Relaxed surfaces of Sr2S2O9H2 (P3121)

Miller indices refer to the conventional cell with roughly a = 7.2 Å, c = 13.2 Å. A slab's termination, or an adsorbate's site, needn't be the most stable one. Unless it was free, the lattice is the bulk crystal's, which may come from another functional.

A (10-12) slab (30 H, 135 O, 30 S and 30 Sr atoms), relaxed in r2SCAN with the first 84 atoms held:
225
Lattice="7.2185 0 0 0 18.1103 0 0 0 41.0957" pbc="T T F"
O 0.905 3.131 16.611
H 3.071 8.254 16.745
Sr 1.964 11.869 16.729
O 4.495 12.19 16.665
O 2.359 0.06 16.847
Sr 5.642 2.732 16.815
O 1.683 5.433 16.753
O 5.984 9.118 16.796
O 5.25 14.516 16.772
S 2.012 4.015 17.032
S 5.599 13.099 17.042
O 5.867 5.273 17.588
O 3.328 7.986 17.636
O 2.279 14.275 17.585
H 4.174 8.423 17.787
O 0.426 7.881 17.959
S 6.825 9.111 18.018
O 4.076 16.966 17.986
S 3.216 0.058 18.056
O 4.035 1.288 18.115
O 0.466 10.313 18.088
H 0.565 0.746 18.287
O 6.937 1.184 18.438
O 2.258 3.897 18.486
O 5.888 13.005 18.489
S 5.621 5.154 19.042
S 1.99 14.18 19.032
O 5.968 9.109 19.227
O 2.375 0.051 19.278
H 6.681 0.915 19.329
O 5.292 3.736 19.321
Sr 2.033 6.437 19.259
O 1.64 12.763 19.302
Sr 5.573 15.41 19.345
O 0.885 15.089 19.409
O 4.514 6.038 19.463
O 6.812 5.565 19.826
O 3.177 14.572 19.828
H 3.582 12.226 20.128
Sr 3.29 2.427 20.298
O 4.172 11.482 20.298
Sr 6.762 11.482 20.298
H 3.582 10.738 20.468
O 3.177 8.391 20.769
O 6.812 17.399 20.77
O 4.514 16.925 21.133
O 0.885 7.875 21.187
O 5.292 1.117 21.276
H 6.681 3.938 21.268
O 2.375 4.802 21.318
Sr 5.573 7.553 21.252
O 1.64 10.2 21.295
Sr 2.033 16.527 21.338
O 5.968 13.854 21.37
S 1.99 8.783 21.565
S 5.621 17.81 21.555
O 2.258 0.957 22.11
O 5.888 9.959 22.108
O 6.937 3.67 22.159
H 0.565 4.107 22.31
O 4.035 3.565 22.482
S 3.216 4.795 22.541
O 0.466 12.65 22.509
O 4.076 5.997 22.611
S 6.825 13.853 22.578
O 0.426 15.083 22.638
H 4.174 14.54 22.809
O 2.279 8.689 23.012
O 3.328 14.978 22.961
O 5.867 17.691 23.009
S 2.012 0.838 23.565
S 5.599 9.864 23.555
O 2.359 4.793 23.749
Sr 5.642 2.121 23.781
O 5.25 8.448 23.824
O 5.984 13.845 23.801
O 1.683 17.531 23.843
O 4.495 10.773 23.932
Sr 1.964 11.094 23.867
H 3.071 14.71 23.851
O 0.905 1.723 23.986
O 3.203 1.249 24.349
O 6.786 10.256 24.35
H 7.191 7.91 24.651
O 5.704 17.72 7.913
H 2.658 17.264 7.964
H 4.157 16.898 8.192
O 3.235 16.62 8.387
O 5.782 13.608 8.549
O 7.15 1.226 9.048
O 0.55 16.996 8.972
S 6.635 17.943 9.002
S 5.594 13.739 9.964
Sr 1.927 15.358 10.095
H 4.198 0.886 10.294
O 4.394 14.564 10.336
O 5.906 17.767 10.331
O 5.408 12.392 10.619
O 4.062 1.745 10.727
O 6.767 14.385 10.651
H 3.271 1.597 11.263
Sr 6.584 1.914 11.32
Sr 3.621 11.089 11.455
O 3.108 17.039 11.704
O 4.469 7.612 11.905
O 6.901 7.869 11.887
Sr 5.504 16.132 12.1
H 6.441 12.473 12.211
O 2.341 13.275 12.241
O 0.828 16.55 12.184
O 1.612 0.766 12.26
O 5.455 9.767 12.35
O 5.926 4.279 12.383
Sr 2.069 6.998 12.502
S 5.64 8.284 12.511
S 1.947 17.448 12.525
H 4.287 4.817 13.005
O 2.343 9.547 13.038
O 5.809 0.439 13.108
O 6.774 12.437 13.126
H 0.45 12.794 13.086
O 3.395 5.019 13.353
O 0.456 3.099 13.482
S 3.113 13.407 13.507
O 3.937 14.626 13.521
S 6.817 4.304 13.559
O 0.448 5.522 13.574
O 3.965 12.189 13.592
O 5.681 8.044 13.984
O 2.264 17.352 13.967
H 3.411 4.73 14.277
S 2.048 9.459 14.494
S 5.541 0.335 14.555
O 2.213 13.459 14.681
O 6.025 4.342 14.811
O 1.698 8.036 14.768
Sr 5.675 10.75 14.77
O 5.149 17.05 14.827
O 4.478 1.296 14.941
Sr 1.944 1.593 14.856
O 0.931 10.343 14.863
O 6.755 0.693 15.34
O 3.214 9.856 15.307
Sr 6.879 6.708 15.776
Sr 3.091 15.799 15.778
H 0.12 16.916 15.91
H 6.99 15.43 16.056
O 0.508 16.054 16.117
O 3.2 3.606 16.237
O 6.784 12.686 16.257
O 0.546 7.141 24.763
Sr 3.145 7.124 24.819
Sr 6.875 16.252 24.794
H 7.159 6.426 24.997
O 6.792 4.062 25.338
O 3.235 13.132 25.325
O 4.485 3.57 25.677
O 0.936 12.665 25.682
O 5.925 0.534 25.767
Sr 1.955 3.206 25.822
O 5.264 5.89 25.811
Sr 5.685 12.226 25.821
O 1.708 14.963 25.811
O 2.273 9.491 25.908
H 3.344 0.128 26.025
S 5.585 4.469 26.1
S 2.044 13.545 26.099
O 2.343 5.593 26.627
O 5.706 14.88 26.636
O 0.323 17.394 26.948
S 6.712 0.51 27.019
O 4.023 10.744 27.018
O 3.25 18.026 26.966
O 3.997 8.307 27.064
S 3.171 9.524 27.077
O 0.343 1.703 27.171
H 4.079 0.217 27.375
O 5.817 4.368 27.553
H 0.448 10.207 27.568
O 6.941 10.841 27.593
O 2.293 13.446 27.563
S 1.957 5.531 28.052
S 5.591 14.656 28.093
Sr 2.029 16.125 28.13
O 5.795 0.455 28.186
O 1.498 4.153 28.314
O 0.913 6.536 28.348
O 2.392 9.639 28.346
O 5.349 13.201 28.285
H 6.493 10.69 28.445
Sr 5.566 6.767 28.499
O 4.437 15.406 28.669
O 6.8 15.091 28.811
O 3.127 5.852 28.917
Sr 3.499 11.85 29.113
H 3.702 3.779 29.228
O 4.09 2.895 29.266
Sr 6.685 2.87 29.446
H 3.428 2.353 29.719
O 6.825 8.695 29.796
O 5.374 10.628 29.947
O 0.769 17.393 29.945
O 3.117 17.612 30.03
O 4.482 8.4 30.193
O 6.191 5.206 30.324
Sr 5.552 17.146 30.309
O 1.726 1.475 30.408
Sr 2.021 7.733 30.368
S 5.655 9.272 30.545
S 1.863 0.007 30.647
O 5.776 1.371 31.212
O 0.382 3.901 31.738
S 6.855 5.212 31.675
O 0.636 6.295 31.722
O 5.892 9.366 31.955
O 1.802 17.869 32.084
O 3.366 6.626 32.217
H 4.273 6.303 32.388
S 5.345 1.086 32.638
O 5.868 5.326 32.726
H 2.772 6.054 32.709
O 5.155 17.73 32.69
O 4.085 1.797 32.927
Sr 1.544 2.092 32.903
O 6.43 1.519 33.537
